Relaxed structures: Pm-3m RuAl(110) on P-6m2 WC(10-10)

2 cells of RuAl(110) on 3 of WC(10-10), with [001] along [1-210]; the film is strained by +0.9% and −2.5% in the plane and +0.9% along its normal. The learned potential PET-MAD placed the film on the substrate, for up to three pairs of terminations. DFT then relaxed up to 6 Å on each side of the interface, with the rest of the substrate held and the rest of the film rigid, and the same atoms of each slab alone.

The interface (12 Al, 15 C, 12 Ru and 15 W atoms), relaxed in r2SCAN+rVV10:
54
Lattice="0 2.9049 0 -8.4986 0 0 0 0 38.4" pbc="T T F"
W -5.668 2.905 7.644
W -2.835 2.905 7.644
W -0.002 2.905 7.644
C -7.086 1.452 8.37
C -4.253 1.452 8.37
C -1.42 1.452 8.37
W -5.667 1.453 10.075
W -2.834 1.453 10.075
W -0.002 1.453 10.075
C -7.087 0 10.931
C -4.254 0 10.931
C -1.421 0 10.931
W -5.666 0 12.605
W -2.833 0 12.605
W 0 0 12.605
C -7.082 1.453 13.444
C -4.249 1.453 13.444
C -1.416 1.453 13.444
W -5.672 1.453 15.119
W -2.827 1.453 15.118
W 0 1.453 15.126
C -4.249 0.001 15.911
C -7.095 0.001 15.983
C -1.403 0.001 15.983
W -5.659 0.001 17.627
W -2.839 0.001 17.627
W 0.001 0.002 17.674
C -4.249 1.454 18.182
C -7.083 1.454 18.497
C -1.414 1.454 18.497
Ru -8.498 1.456 20.116
Ru -4.248 1.457 20.114
Al -6.431 0.005 20.293
Al -2.065 0.005 20.292
Al -8.497 0.005 22.309
Al -4.248 0.005 22.346
Ru -6.368 1.457 22.318
Ru -2.127 1.457 22.318
Ru -8.497 1.458 24.424
Al -6.369 0.005 24.454
Al -2.125 0.005 24.454
Ru -4.247 1.458 24.455
Al -8.497 0.005 26.561
Al -4.248 0.005 26.561
Ru -6.372 1.458 26.575
Ru -2.123 1.458 26.575
Al -6.372 0.005 28.688
Al -2.123 0.005 28.688
Ru -8.497 1.458 28.665
Ru -4.247 1.458 28.665
Al -4.248 0.006 30.767
Al 0.001 0.006 30.767
Ru -6.373 1.459 30.78
Ru -2.124 1.459 30.78

The strained slab of Pm-3m RuAl(110) alone (12 Al and 12 Ru atoms), relaxed in r2SCAN+rVV10:
24
Lattice="0 2.9049 0 -8.4986 0 0 0 0 24" pbc="T T F"
Al -6.371 0.011 6.694
Al -2.122 0.011 6.694
Ru -8.495 1.463 6.74
Ru -4.246 1.463 6.74
Al -8.495 0.011 8.844
Al -4.246 0.011 8.844
Ru -6.371 1.463 8.821
Ru -2.122 1.463 8.821
Al -6.371 0.011 10.93
Al -2.122 0.011 10.93
Ru -8.496 1.463 10.946
Ru -4.247 1.463 10.946
Al -8.497 0.01 13.05
Al -4.248 0.01 13.05
Ru -6.372 1.463 13.065
Ru -2.123 1.463 13.065
Al -6.372 0.01 15.178
Al -2.123 0.01 15.178
Ru -8.497 1.463 15.155
Ru -4.247 1.463 15.155
Al -4.248 0.012 17.256
Al 0.001 0.012 17.256
Ru -6.373 1.464 17.27
Ru -2.124 1.464 17.27
